Relaxed surfaces of Y3C (Immm)

Miller indices refer to the conventional cell with roughly a = 3.6 Å, b = 5.0 Å, c = 11.3 Å. A slab's termination, or an adsorbate's site, needn't be the most stable one. Unless it was free, the lattice is the bulk crystal's, which may come from another functional.

A (001) slab (2 C and 6 Y atoms), relaxed in RPBE:
8
Lattice="3.5697 0 0 0 5.001 0 0 0 24.2874" pbc="T T F"
Y 0 0 7.617
C 1.785 0 9.194
Y 1.785 2.5 9.325
Y 0 0 11.006
Y 1.785 2.5 13.281
Y 0 0 14.963
C 0 2.5 15.093
Y 1.785 2.5 16.67

A (001) slab with C added as an adsorbate (5 C and 12 Y atoms), relaxed in RPBE with the first 8 atoms held:
17
Lattice="3.5697 5.001 0 -3.5697 5.001 0 0 0 24.2874" pbc="T T F"
Y 0 0 6.367
Y 0 5.001 6.367
C -1.785 5.001 7.944
C 1.785 5.001 7.944
Y -1.785 2.5 8.075
Y 1.785 2.5 8.075
Y 0 0 9.756
Y 0 5.001 9.756
Y 1.785 2.538 12.047
Y 1.785 7.464 12.047
C 0 2.5 13.788
Y -3.551 5.001 13.776
Y -0.018 5.001 13.776
C 0 7.501 13.788
C 1.785 5.001 15.206
Y 1.785 2.695 15.421
Y 1.785 7.307 15.421

A (001) slab with O added as an adsorbate (4 C, 1 O and 12 Y atoms), relaxed in RPBE with the first 8 atoms held:
17
Lattice="3.5697 5.001 0 -3.5697 5.001 0 0 0 24.2874" pbc="T T F"
Y 0 0 6.367
Y 0 5.001 6.367
C -1.785 5.001 7.944
C 1.785 5.001 7.944
Y -1.785 2.5 8.075
Y 1.785 2.5 8.075
Y 0 0 9.756
Y 0 5.001 9.756
Y 1.785 2.54 11.993
Y 1.785 7.462 11.993
Y 0.015 5.001 13.741
Y 3.555 5.001 13.741
C 0 2.5 13.837
C 0 7.501 13.837
O -1.785 5.001 15.135
Y -1.785 2.721 15.399
Y -1.785 7.281 15.399
